Relaxed structures: CoSn3 with Pt on 4 of 8 Co sites

The cell and atoms relaxed within their starting symmetry. The learned potential PET-MAD chose the sites of any additives.

The crystal (Co4Pt4Sn24), relaxed in r2SCAN:
{"group": "I4_1/a", "origin": 2, "cell": {"a": 6.37, "c": 34.001}, "sites": [["Co", "8e", 0, 0.25, 0.5838], ["Pt", "8e", 0, 0.25, 0.082], ["Sn", "16f", 0.1503, 0.4219, 0.3751], ["Sn", "16f", 0.1627, 0.0674, 0.2914], ["Sn", "16f", 0.1651, 0.0693, 0.4582]]}
